Relaxed structures from a DFT study of HfCp2Me2 adsorbed on bare Co(0001)

They can include metastable forms and reference structures, such as a clean host or a free molecule. Learned potentials proposed many of the starting structures, and made any amorphous part.

A slab (C12Co64H16Hf, net moment 115.3 μB), relaxed in r2SCAN+rVV10 with the first 32 atoms held:
93
Lattice="9.8533 0 0 -4.9267 8.5332 0 0 0 27" pbc="T T F"
Co 0 1.422 5
Co 2.463 1.422 5
Co 4.927 1.422 5
Co 7.39 1.422 5
Co -1.232 3.555 5
Co 1.232 3.555 5
Co 3.695 3.555 5
Co 6.158 3.555 5
Co -2.463 5.689 5
Co 0 5.689 5
Co 2.463 5.689 5
Co 4.927 5.689 5
Co -3.695 7.822 5
Co -1.232 7.822 5
Co 1.232 7.822 5
Co 3.695 7.822 5
Co 1.232 0.711 7.001
Co 3.695 0.711 7.001
Co 6.158 0.711 7.001
Co 8.622 0.711 7.001
Co 0 2.844 7.001
Co 2.463 2.844 7.001
Co 4.927 2.844 7.001
Co 7.39 2.844 7.001
Co -1.232 4.978 7.001
Co 1.232 4.978 7.001
Co 3.695 4.978 7.001
Co 6.158 4.978 7.001
Co -2.463 7.111 7.001
Co 0 7.111 7.001
Co 2.463 7.111 7.001
Co 4.927 7.111 7.001
Co 2.414 1.439 9.047
Co 1.184 3.571 9.048
Co 3.673 3.574 9.047
Co -2.508 5.708 9.044
Co -0.039 5.708 9.033
Co 2.433 5.715 9.032
Co -1.267 7.846 9.029
Co 1.197 7.856 9.047
Co -0.042 1.448 9.116
Co 7.379 1.448 9.132
Co 4.906 1.451 9.064
Co -1.287 3.557 9.084
Co 6.128 3.572 9.105
Co 4.902 5.721 9.067
Co -3.736 7.853 9.08
Co 3.661 7.865 9.085
Co 3.651 0.73 10.944
Co 2.436 2.866 10.94
Co -1.252 5.006 10.948
Co 1.21 5.005 10.942
Co -2.462 7.12 10.946
Co -0.041 7.12 10.94
Co 2.409 7.125 10.948
Co 1.223 0.733 11.038
Co 6.144 0.706 11.018
Co 4.869 2.847 11.024
Co -0.051 2.905 11.015
Co 3.644 5.005 10.952
Co 6.147 5.022 11.018
Co 4.878 7.126 11.015
Co 8.635 0.733 11.184
Co 7.328 2.852 11.182
C 9.788 0.037 12.75
C 6.169 3.557 12.76
H 1.011 0.371 12.859
H 5.095 3.233 12.869
H 0.907 3.458 12.947
H 6.141 4.683 12.871
H 4.899 7.441 12.863
H 5.186 0.153 12.951
H -1.228 4.974 13.534
H 2.397 7.17 13.529
Hf 7.977 1.812 13.61
H 9.486 0.222 13.813
C 5.877 0.304 13.781
C 0.221 3.307 13.78
H 6.474 3.373 13.823
C -0.879 4.127 14.111
C 2.052 8.019 14.106
C 5.731 1.273 14.803
C 0.371 2.338 14.802
H 1.148 1.591 14.851
H 4.954 2.02 14.856
C -1.423 3.652 15.327
C 2.603 8.495 15.318
C 6.736 1.05 15.759
C -0.628 2.564 15.765
H 3.451 8.074 15.84
H -2.269 4.073 15.852
H 6.874 1.614 16.667
H -0.762 1.999 16.673

A slab (C12Co64H16Hf, net moment 115.2 μB), relaxed in r2SCAN+rVV10 with the first 32 atoms held:
93
Lattice="9.8533 0 0 -4.9267 8.5332 0 0 0 27" pbc="T T F"
Co 0 1.422 5
Co 2.463 1.422 5
Co 4.927 1.422 5
Co 7.39 1.422 5
Co -1.232 3.555 5
Co 1.232 3.555 5
Co 3.695 3.555 5
Co 6.158 3.555 5
Co -2.463 5.689 5
Co 0 5.689 5
Co 2.463 5.689 5
Co 4.927 5.689 5
Co -3.695 7.822 5
Co -1.232 7.822 5
Co 1.232 7.822 5
Co 3.695 7.822 5
Co 1.232 0.711 7.001
Co 3.695 0.711 7.001
Co 6.158 0.711 7.001
Co 8.622 0.711 7.001
Co 0 2.844 7.001
Co 2.463 2.844 7.001
Co 4.927 2.844 7.001
Co 7.39 2.844 7.001
Co -1.232 4.978 7.001
Co 1.232 4.978 7.001
Co 3.695 4.978 7.001
Co 6.158 4.978 7.001
Co -2.463 7.111 7.001
Co 0 7.111 7.001
Co 2.463 7.111 7.001
Co 4.927 7.111 7.001
Co -0.048 1.443 9.071
Co 2.419 1.448 9.06
Co 4.887 1.443 9.068
Co 7.348 1.446 9.085
Co -1.279 3.579 9.067
Co 1.188 3.58 9.062
Co 3.649 3.582 9.059
Co 6.121 3.579 9.064
Co -2.507 5.717 9.063
Co -0.043 5.714 9.059
Co 2.42 5.713 9.06
Co 4.881 5.714 9.059
Co -3.737 7.846 9.065
Co -1.279 7.846 9.065
Co 1.186 7.854 9.068
Co 3.654 7.854 9.068
Co 1.193 0.731 10.989
Co 3.659 0.731 10.988
Co 6.108 0.729 11.04
Co 8.593 0.723 11.042
Co -0.015 2.878 10.977
Co 2.426 2.86 10.993
Co 4.867 2.881 10.968
Co 7.351 2.88 11.029
Co -1.271 5 10.989
Co 1.187 5.004 10.994
Co 3.662 5.003 10.995
Co 6.122 5 10.983
Co -2.501 7.132 10.996
Co -0.038 7.136 10.989
Co 2.426 7.108 10.97
Co 4.89 7.133 10.987
C 7.37 1.466 12.73
H 7.401 2.561 12.944
H 6.397 0.944 12.968
H 8.301 0.897 12.966
H 1.859 7.135 13.748
H 4.593 2.636 13.824
H 6.597 4.395 14.046
H 4.417 7.711 14.278
H -0.597 3.369 14.646
H 0.182 1.787 14.745
C 5.182 2.814 14.718
C 2.244 7.501 14.695
C 6.24 3.747 14.837
C 3.595 7.801 14.977
Hf 7.267 1.455 15.115
C -0.576 2.427 15.21
C 1.479 7.784 15.849
H 0.413 7.648 15.945
C 5.039 2.155 15.957
H 4.307 1.396 16.186
H -0.215 2.67 16.216
C 6.749 3.67 16.151
C 3.675 8.255 16.314
H -2.286 4.249 16.548
H 9.499 0.038 16.821
C 6.015 2.678 16.847
C 2.367 8.25 16.856
H 6.151 2.396 17.88
H 2.096 8.526 17.864

A slab (C12Co64H16Hf, net moment 114.9 μB), relaxed in r2SCAN+rVV10 with the first 32 atoms held:
93
Lattice="9.8533 0 0 -4.9267 8.5332 0 0 0 27" pbc="T T F"
Co 0 1.422 5
Co 2.463 1.422 5
Co 4.927 1.422 5
Co 7.39 1.422 5
Co -1.232 3.555 5
Co 1.232 3.555 5
Co 3.695 3.555 5
Co 6.158 3.555 5
Co -2.463 5.689 5
Co 0 5.689 5
Co 2.463 5.689 5
Co 4.927 5.689 5
Co -3.695 7.822 5
Co -1.232 7.822 5
Co 1.232 7.822 5
Co 3.695 7.822 5
Co 1.232 0.711 7.001
Co 3.695 0.711 7.001
Co 6.158 0.711 7.001
Co 8.622 0.711 7.001
Co 0 2.844 7.001
Co 2.463 2.844 7.001
Co 4.927 2.844 7.001
Co 7.39 2.844 7.001
Co -1.232 4.978 7.001
Co 1.232 4.978 7.001
Co 3.695 4.978 7.001
Co 6.158 4.978 7.001
Co -2.463 7.111 7.001
Co 0 7.111 7.001
Co 2.463 7.111 7.001
Co 4.927 7.111 7.001
Co 1.186 3.574 9.038
Co 3.679 3.566 9.047
Co -2.508 5.7 9.034
Co -0.04 5.72 9.043
Co 2.425 5.712 9.03
Co 4.904 5.71 9.039
Co -3.731 7.852 9.039
Co -0.027 1.443 9.069
Co 2.435 1.431 9.051
Co 7.349 1.442 9.146
Co 4.904 1.461 9.094
Co -1.286 3.547 9.081
Co 6.137 3.565 9.118
Co -1.253 7.845 9.066
Co 1.201 7.841 9.081
Co 3.647 7.867 9.06
Co 2.445 2.872 10.931
Co -1.239 4.999 10.925
Co 1.201 4.989 10.945
Co 3.633 5.005 10.913
Co -2.511 7.113 10.923
Co 4.887 7.125 10.944
Co 1.233 0.694 10.994
Co 3.665 0.746 11.005
Co -0.025 2.874 10.997
Co 6.119 5.031 11.018
Co -0.027 7.105 11.042
Co 2.477 7.119 10.988
Co 6.093 0.654 11.094
Co 8.639 0.751 11.1
Co 4.888 2.9 11.075
Co 7.331 2.857 11.191
C 4.889 0.047 12.7
H 3.909 0.602 12.839
C -0.136 1.433 12.772
H 0.176 2.517 12.823
H 6.144 5.125 12.757
C 6.137 3.984 12.862
H -0.297 7.497 12.886
H 0.8 0.869 13
Hf 7.412 0.444 13.281
H 2.471 5.799 13.331
C 7.344 3.406 13.41
H -1.549 3.905 13.375
H 3.993 3.67 13.507
C 5.034 3.396 13.615
H 5.27 0.328 13.716
H -0.602 1.418 13.796
H 4.856 6.951 13.786
C 2.672 6.585 14.048
C 3.932 7.186 14.296
C 6.979 2.491 14.458
C 5.546 2.534 14.563
C 1.731 7.165 14.929
H 0.685 6.906 14.99
H 4.961 1.982 15.288
H 7.624 2.314 15.312
C 3.758 8.14 15.326
H 9.459 0.231 15.749
C 2.396 8.135 15.71
H 6.874 0.221 16.473

A slab (C12Co64H16Hf, net moment 114.7 μB), relaxed in r2SCAN+rVV10 with the first 32 atoms held:
93
Lattice="9.8533 0 0 -4.9267 8.5332 0 0 0 27" pbc="T T F"
Co 0 1.422 5
Co 2.463 1.422 5
Co 4.927 1.422 5
Co 7.39 1.422 5
Co -1.232 3.555 5
Co 1.232 3.555 5
Co 3.695 3.555 5
Co 6.158 3.555 5
Co -2.463 5.689 5
Co 0 5.689 5
Co 2.463 5.689 5
Co 4.927 5.689 5
Co -3.695 7.822 5
Co -1.232 7.822 5
Co 1.232 7.822 5
Co 3.695 7.822 5
Co 1.232 0.711 7.001
Co 3.695 0.711 7.001
Co 6.158 0.711 7.001
Co 8.622 0.711 7.001
Co 0 2.844 7.001
Co 2.463 2.844 7.001
Co 4.927 2.844 7.001
Co 7.39 2.844 7.001
Co -1.232 4.978 7.001
Co 1.232 4.978 7.001
Co 3.695 4.978 7.001
Co 6.158 4.978 7.001
Co -2.463 7.111 7.001
Co 0 7.111 7.001
Co 2.463 7.111 7.001
Co 4.927 7.111 7.001
Co -2.51 5.71 9.042
Co -0.034 5.722 9.036
Co 2.428 5.704 9.025
Co 3.661 7.848 9.015
Co -3.73 7.86 9.037
Co 2.469 1.426 9.111
Co 7.332 1.446 9.058
Co -0.027 1.451 9.059
Co 4.878 1.453 9.135
Co -1.268 3.568 9.051
Co 1.202 3.567 9.054
Co 3.648 3.554 9.103
Co 6.119 3.582 9.072
Co 4.889 5.701 9.057
Co -1.256 7.859 9.098
Co 1.19 7.854 9.067
Co 8.576 0.71 10.928
Co -1.245 5.012 10.93
Co 1.22 5.001 10.932
Co -2.525 7.133 10.934
Co 2.474 7.119 10.909
Co 4.901 7.138 10.944
Co 1.19 0.724 11.006
Co 7.37 2.831 10.997
Co -0.052 2.88 10.984
Co 3.637 5.006 10.994
Co 6.13 5.032 11.021
Co -0.013 7.111 11.023
Co 6.134 0.7 11.053
Co 2.366 2.828 11.108
Co 4.929 2.943 11.092
Co 3.716 0.737 11.206
C 6.135 3.529 12.703
H 0.987 1.032 12.803
C 1.313 2.119 12.772
H 7.121 2.98 12.823
H -0.05 6.965 12.751
H 6.386 4.605 12.905
C -0.045 8.105 12.888
H 0.385 2.686 13.016
Hf 3.619 3.051 13.285
H 3.606 6.249 13.274
H -2.214 8.197 13.4
C 3.685 0.139 13.461
H 2.107 8.419 13.489
C 5.994 0.153 13.623
H 5.763 3.219 13.713
H 1.231 5.08 13.737
H 1.782 2.096 13.798
C 3.411 5.467 13.998
C 2.156 4.86 14.254
C 4.066 1.033 14.515
C 5.497 1.005 14.591
C 4.354 4.913 14.895
H 5.397 5.183 14.955
H 6.093 1.551 15.312
C 2.333 3.929 15.303
H 3.425 1.24 15.365
H 1.562 3.309 15.738
C 3.694 3.955 15.693
H 4.145 3.356 16.47

A slab (C12Co64H16Hf, net moment 115.2 μB), relaxed in r2SCAN+rVV10 with the first 32 atoms held:
93
Lattice="9.8533 0 0 -4.9267 8.5332 0 0 0 27" pbc="T T F"
Co 0 1.422 5
Co 2.463 1.422 5
Co 4.927 1.422 5
Co 7.39 1.422 5
Co -1.232 3.555 5
Co 1.232 3.555 5
Co 3.695 3.555 5
Co 6.158 3.555 5
Co -2.463 5.689 5
Co 0 5.689 5
Co 2.463 5.689 5
Co 4.927 5.689 5
Co -3.695 7.822 5
Co -1.232 7.822 5
Co 1.232 7.822 5
Co 3.695 7.822 5
Co 1.232 0.711 7.001
Co 3.695 0.711 7.001
Co 6.158 0.711 7.001
Co 8.622 0.711 7.001
Co 0 2.844 7.001
Co 2.463 2.844 7.001
Co 4.927 2.844 7.001
Co 7.39 2.844 7.001
Co -1.232 4.978 7.001
Co 1.232 4.978 7.001
Co 3.695 4.978 7.001
Co 6.158 4.978 7.001
Co -2.463 7.111 7.001
Co 0 7.111 7.001
Co 2.463 7.111 7.001
Co 4.927 7.111 7.001
Co -0.036 1.446 9.067
Co 2.415 1.446 9.068
Co 4.885 1.448 9.059
Co 7.346 1.448 9.059
Co -1.275 3.581 9.06
Co 1.189 3.584 9.065
Co 3.653 3.58 9.059
Co 6.116 3.581 9.062
Co -2.504 5.72 9.07
Co -0.041 5.713 9.065
Co 2.418 5.712 9.064
Co 4.884 5.719 9.069
Co -3.736 7.846 9.085
Co -1.278 7.842 9.066
Co 1.189 7.849 9.059
Co 3.657 7.842 9.065
Co 1.195 0.746 11.04
Co 3.681 0.745 10.97
Co 6.122 0.727 10.994
Co 8.563 0.745 10.967
Co -0.034 2.865 10.988
Co 2.424 2.865 10.989
Co 4.883 2.87 10.993
Co 7.36 2.869 10.993
Co -1.266 5.001 10.988
Co 1.196 5 10.996
Co 3.658 5.001 10.99
Co 6.123 4.974 10.978
Co -2.486 7.129 11.038
Co -0.036 7.132 10.984
Co 2.428 7.131 10.986
Co 4.877 7.128 11.034
C -3.728 7.82 12.73
H 1.194 0.391 12.968
H -2.78 7.276 12.955
H 5.182 7.268 12.953
H 8.656 0.975 13.727
H 3.384 1.347 13.835
H -0.753 7.335 14.062
H 3.216 6.94 14.273
C 8.832 0.481 14.678
C 3.302 0.738 14.729
H -2.764 5.317 14.679
H 5.324 5.264 14.711
C -1.205 7.925 14.85
C 3.628 7.66 14.969
Hf -3.716 7.92 15.114
C 6.203 5.688 15.21
C -0.459 1.074 15.829
H -0.151 2.104 15.919
C 2.749 1.137 15.965
H 2.351 2.113 16.192
H 6.234 5.26 16.218
C -1.49 7.492 16.163
C 4.005 7.413 16.309
H -1.296 6.508 16.56
C 9.456 0.082 16.845
H 3.928 6.468 16.823
C 2.825 0.032 16.855
H 2.506 0.023 17.886
H -0.04 0.225 17.853

A slab (C12Co64H16Hf, net moment 115.2 μB), relaxed in r2SCAN+rVV10 with the first 32 atoms held:
93
Lattice="9.8533 0 0 -4.9267 8.5332 0 0 0 27" pbc="T T F"
Co 0 1.422 5
Co 2.463 1.422 5
Co 4.927 1.422 5
Co 7.39 1.422 5
Co -1.232 3.555 5
Co 1.232 3.555 5
Co 3.695 3.555 5
Co 6.158 3.555 5
Co -2.463 5.689 5
Co 0 5.689 5
Co 2.463 5.689 5
Co 4.927 5.689 5
Co -3.695 7.822 5
Co -1.232 7.822 5
Co 1.232 7.822 5
Co 3.695 7.822 5
Co 1.232 0.711 7.001
Co 3.695 0.711 7.001
Co 6.158 0.711 7.001
Co 8.622 0.711 7.001
Co 0 2.844 7.001
Co 2.463 2.844 7.001
Co 4.927 2.844 7.001
Co 7.39 2.844 7.001
Co -1.232 4.978 7.001
Co 1.232 4.978 7.001
Co 3.695 4.978 7.001
Co 6.158 4.978 7.001
Co -2.463 7.111 7.001
Co 0 7.111 7.001
Co 2.463 7.111 7.001
Co 4.927 7.111 7.001
Co -0.048 1.449 9.032
Co 2.426 1.444 9.036
Co 4.893 1.436 9.04
Co 1.189 3.592 9.05
Co 3.648 3.581 9.031
Co 4.892 5.705 9.045
Co -3.723 7.839 9.045
Co 3.642 7.838 9.044
Co 7.341 1.448 9.055
Co -1.272 3.601 9.083
Co 6.118 3.581 9.064
Co -2.503 5.71 9.114
Co -0.073 5.713 9.145
Co 2.4 5.72 9.066
Co -1.257 7.826 9.091
Co 1.179 7.833 9.104
Co 1.199 0.736 10.944
Co 8.625 0.74 10.941
Co 4.858 2.839 10.937
Co 2.439 2.859 10.949
Co 3.657 5 10.947
Co 4.897 7.127 10.933
Co 3.66 0.744 10.952
Co 6.134 0.739 11.024
Co 7.371 2.845 10.984
Co -0.009 2.861 10.952
Co 1.176 4.986 11.018
Co 6.086 4.98 11.022
Co 2.461 7.141 11.03
Co -2.485 7.16 11.015
Co -1.333 4.98 11.242
Co -0.043 7.103 11.194
C 1.434 8.011 12.669
H 7.292 3.056 12.827
C 7.315 4.189 12.77
H 6.231 4.496 12.845
H -3.418 7.744 12.948
H 6.356 0.496 13.104
H 2.053 4.677 13.051
H 0.548 7.502 13.136
H 2.326 7.49 13.069
H 0.216 2.752 13.407
H 3.751 0.428 13.764
Hf -0.941 5.752 13.764
C -2.828 7.478 13.825
H -2.325 4.274 13.899
C 1.334 4.619 13.867
C 0.388 3.595 14.067
C -1.659 8.137 14.272
H 5.827 5.836 14.72
C -3.171 6.493 14.776
C 1.259 5.511 14.969
H 1.871 6.387 15.118
C -0.28 3.85 15.292
C -1.279 7.556 15.501
H -1.045 3.23 15.738
C -2.217 6.538 15.813
C 0.293 5.007 15.865
H -0.424 7.838 16.096
H -2.216 5.912 16.692
H 0.024 5.446 16.812

The free adsorbate (C12H16Hf), relaxed in r2SCAN+rVV10:
29
C12H16Hf
Hf 0.002 -0.092 -0.094
C 2.159 1.12 -0.599
C 1.575 1.737 0.53
C 1.602 0.805 1.599
C 2.195 -0.385 1.123
C 2.531 -0.191 -0.235
H 2.272 1.562 -1.576
H 1.197 2.747 0.576
H 1.244 0.979 2.602
H 2.34 -1.293 1.687
H 2.964 -0.931 -0.89
C -1.632 0.457 1.705
C -1.662 1.543 0.793
C -2.213 1.075 -0.42
C -2.519 -0.294 -0.261
C -2.171 -0.674 1.052
H -1.28 0.493 2.725
H -1.334 2.551 0.994
H -2.349 1.653 -1.321
H -2.916 -0.946 -1.024
H -2.27 -1.662 1.473
C 0.112 -2.329 0.019
H 1.014 -2.698 -0.48
H -0.753 -2.778 -0.481
H 0.13 -2.731 1.038
C -0.054 0.061 -2.33
H -0.087 1.086 -2.713
H -0.933 -0.454 -2.73
H 0.835 -0.409 -2.765

A slab (C12Co64H16Hf, net moment 103.4 μB), relaxed in rev-vdW-DF2 with the first 32 atoms held:
93
Lattice="9.8918 0 0 -4.9459 8.5665 0 0 0 27.1053" pbc="T T F"
Co 0 1.428 5.019
Co 2.473 1.428 5.019
Co 4.946 1.428 5.019
Co 7.419 1.428 5.019
Co -1.237 3.569 5.019
Co 1.237 3.569 5.019
Co 3.709 3.569 5.019
Co 6.182 3.569 5.019
Co -2.473 5.711 5.019
Co 0 5.711 5.019
Co 2.473 5.711 5.019
Co 4.946 5.711 5.019
Co -3.709 7.853 5.019
Co -1.237 7.853 5.019
Co 1.237 7.853 5.019
Co 3.709 7.853 5.019
Co 1.237 0.714 7.028
Co 3.709 0.714 7.028
Co 6.182 0.714 7.028
Co 8.656 0.714 7.028
Co 0 2.855 7.028
Co 2.473 2.855 7.028
Co 4.946 2.855 7.028
Co 7.419 2.855 7.028
Co -1.237 4.997 7.028
Co 1.237 4.997 7.028
Co 3.709 4.997 7.028
Co 6.182 4.997 7.028
Co -2.473 7.139 7.028
Co 0 7.139 7.028
Co 2.473 7.139 7.028
Co 4.946 7.139 7.028
Co 0.015 1.423 9.072
Co 2.474 1.423 9.071
Co 4.956 1.425 9.063
Co 7.426 1.424 9.065
Co -1.228 3.564 9.069
Co 1.246 3.567 9.07
Co 3.718 3.565 9.069
Co 6.19 3.564 9.066
Co -2.461 5.71 9.072
Co 0.01 5.705 9.069
Co 2.48 5.704 9.069
Co 4.952 5.712 9.072
Co -3.701 7.848 9.069
Co -1.229 7.841 9.068
Co 1.245 7.849 9.067
Co 3.72 7.843 9.068
Co 1.241 0.712 11.049
Co 3.739 0.723 10.989
Co 6.188 0.708 11.018
Co 8.636 0.725 10.991
Co 0.007 2.855 11.014
Co 2.478 2.854 11.015
Co 4.948 2.853 11.018
Co 7.427 2.853 11.019
Co -1.226 4.993 11.015
Co 1.243 4.994 11.02
Co 3.712 4.994 11.015
Co 6.188 4.967 10.999
Co -2.464 7.135 11.042
Co 0.009 7.133 11.011
Co 2.475 7.134 11.01
Co 4.947 7.138 11.041
C -3.702 7.834 12.724
H -2.749 7.272 12.945
H 5.23 7.284 12.949
H 1.253 0.385 12.961
H 3.628 1.022 13.765
H 8.905 1.269 13.795
H 3.2 7.276 14.12
H -0.777 6.995 14.233
C 3.458 0.494 14.707
C 9.008 0.686 14.713
H -2.899 5.257 14.737
H 5.213 5.309 14.718
C 3.66 7.901 14.886
C -1.199 7.694 14.956
Hf -3.713 7.935 15.123
C 6.109 5.69 15.24
C 2.898 1.049 15.885
C -0.318 1.135 15.932
H 2.586 2.082 16.012
H 0.072 2.132 16.121
C 3.966 7.516 16.216
H 6.086 5.274 16.262
C -1.567 7.403 16.295
H 3.783 6.539 16.654
H -1.474 6.437 16.785
C 2.849 0.021 16.872
C 9.519 0.058 16.866
H -0.043 0.09 17.901
H 2.497 0.132 17.895

A slab (C12Co64H16Hf, net moment 105.9 μB), relaxed in vdW-DF2 with the first 32 atoms held:
93
Lattice="10.2031 0 0 -5.1016 8.8362 0 0 0 27.9585" pbc="T T F"
Co 0 1.472 5.178
Co 2.55 1.472 5.178
Co 5.102 1.472 5.178
Co 7.652 1.472 5.178
Co -1.276 3.681 5.178
Co 1.276 3.681 5.178
Co 3.826 3.681 5.178
Co 6.377 3.681 5.178
Co -2.55 5.891 5.178
Co 0 5.891 5.178
Co 2.55 5.891 5.178
Co 5.102 5.891 5.178
Co -3.826 8.1 5.178
Co -1.276 8.1 5.178
Co 1.276 8.1 5.178
Co 3.826 8.1 5.178
Co 1.276 0.736 7.249
Co 3.826 0.736 7.249
Co 6.377 0.736 7.249
Co 8.928 0.736 7.249
Co 0 2.945 7.249
Co 2.55 2.945 7.249
Co 5.102 2.945 7.249
Co 7.652 2.945 7.249
Co -1.276 5.155 7.249
Co 1.276 5.155 7.249
Co 3.826 5.155 7.249
Co 6.377 5.155 7.249
Co -2.55 7.363 7.249
Co 0 7.363 7.249
Co 2.55 7.363 7.249
Co 5.102 7.363 7.249
Co 0.018 1.461 9.366
Co 2.557 1.461 9.363
Co 5.116 1.466 9.355
Co 7.666 1.465 9.359
Co -1.264 3.674 9.356
Co 1.289 3.676 9.352
Co 3.841 3.674 9.355
Co 6.391 3.675 9.361
Co -2.538 5.883 9.36
Co 0.013 5.883 9.358
Co 2.565 5.884 9.359
Co 5.116 5.884 9.36
Co -3.813 8.097 9.368
Co -1.261 8.09 9.355
Co 1.289 8.092 9.359
Co 3.839 8.091 9.359
Co 3.846 0.731 11.344
Co 0.006 2.948 11.345
Co 2.566 2.949 11.347
Co 1.285 0.729 11.397
Co 6.387 0.731 11.362
Co 8.928 0.731 11.356
Co 5.112 2.941 11.358
Co 7.662 2.94 11.362
Co -1.264 5.148 11.362
Co 1.287 5.15 11.358
Co 3.835 5.146 11.362
Co 6.387 5.146 11.364
Co -2.535 7.349 11.356
Co 5.107 7.349 11.359
Co 0.012 7.356 11.362
Co 2.559 7.356 11.363
H 1.472 1.028 13.679
H 4.172 0.743 14.209
H -0.204 3.163 14.202
C 1.212 0.561 14.648
H 0.124 0.436 14.677
H 4.386 3.387 14.666
H 1.926 4.746 14.653
H -3.418 8.409 14.679
C 4.217 1.217 15.178
C 0.174 3.457 15.17
C 4.318 2.616 15.42
C 1.308 4.284 15.408
Hf 1.99 1.972 16.291
C 4.178 0.551 16.433
C -0.372 3.079 16.426
H -1.225 2.435 16.577
H -1.022 8.323 16.581
C 4.358 2.811 16.834
C 1.451 4.428 16.822
H 4.462 3.758 17.34
H 2.2 5.019 17.326
C 0.412 3.684 17.447
C 4.272 1.535 17.456
H 0.201 0.582 18.028
H -3.35 8.558 18.033
C 1.289 0.715 18.061
H 4.267 1.345 18.518
H 0.253 3.585 18.509
H 1.529 1.154 19.037

The free adsorbate (C12H16Hf), relaxed in rev-vdW-DF2:
29
C12H16Hf
Hf -0.055 0.116 -0.012
C -1.365 -0.853 1.922
C -0.367 -1.795 1.564
C 0.902 -1.225 1.868
C 0.681 0.066 2.408
C -0.717 0.297 2.433
H -2.437 -0.98 1.802
H -0.542 -2.786 1.153
H 1.867 -1.704 1.726
H 1.449 0.766 2.724
H -1.205 1.214 2.755
C 1.739 -1.074 -1.274
C 0.522 -1.753 -1.568
C -0.293 -0.877 -2.327
C 0.413 0.34 -2.497
C 1.67 0.216 -1.857
H 2.582 -1.482 -0.722
H 0.271 -2.769 -1.276
H -1.293 -1.091 -2.692
H 0.04 1.228 -3.002
H 2.435 0.985 -1.802
C 0.772 2.196 0.236
H 0.23 2.732 1.033
H 0.649 2.768 -0.7
H 1.844 2.238 0.496
C -2.164 0.714 -0.529
H -2.852 -0.13 -0.708
H -2.175 1.332 -1.443
H -2.601 1.313 0.287

The free adsorbate (C12H16Hf), relaxed in vdW-DF2:
29
C12H16Hf
Hf -0.065 0.138 -0.014
C -1.37 -0.893 1.985
C -0.352 -1.819 1.625
C 0.909 -1.226 1.934
C 0.664 0.063 2.481
C -0.742 0.271 2.504
H -2.432 -1.041 1.869
H -0.507 -2.806 1.219
H 1.876 -1.685 1.801
H 1.413 0.768 2.806
H -1.244 1.165 2.838
C 1.754 -1.105 -1.333
C 0.527 -1.773 -1.628
C -0.279 -0.888 -2.394
C 0.442 0.325 -2.567
C 1.7 0.188 -1.922
H 2.587 -1.519 -0.787
H 0.268 -2.78 -1.343
H -1.271 -1.092 -2.765
H 0.087 1.204 -3.082
H 2.471 0.94 -1.872
C 0.767 2.249 0.23
H 0.226 2.785 1.017
H 0.649 2.815 -0.701
H 1.831 2.282 0.492
C -2.197 0.766 -0.531
H -2.878 -0.074 -0.713
H -2.204 1.386 -1.435
H -2.63 1.358 0.283
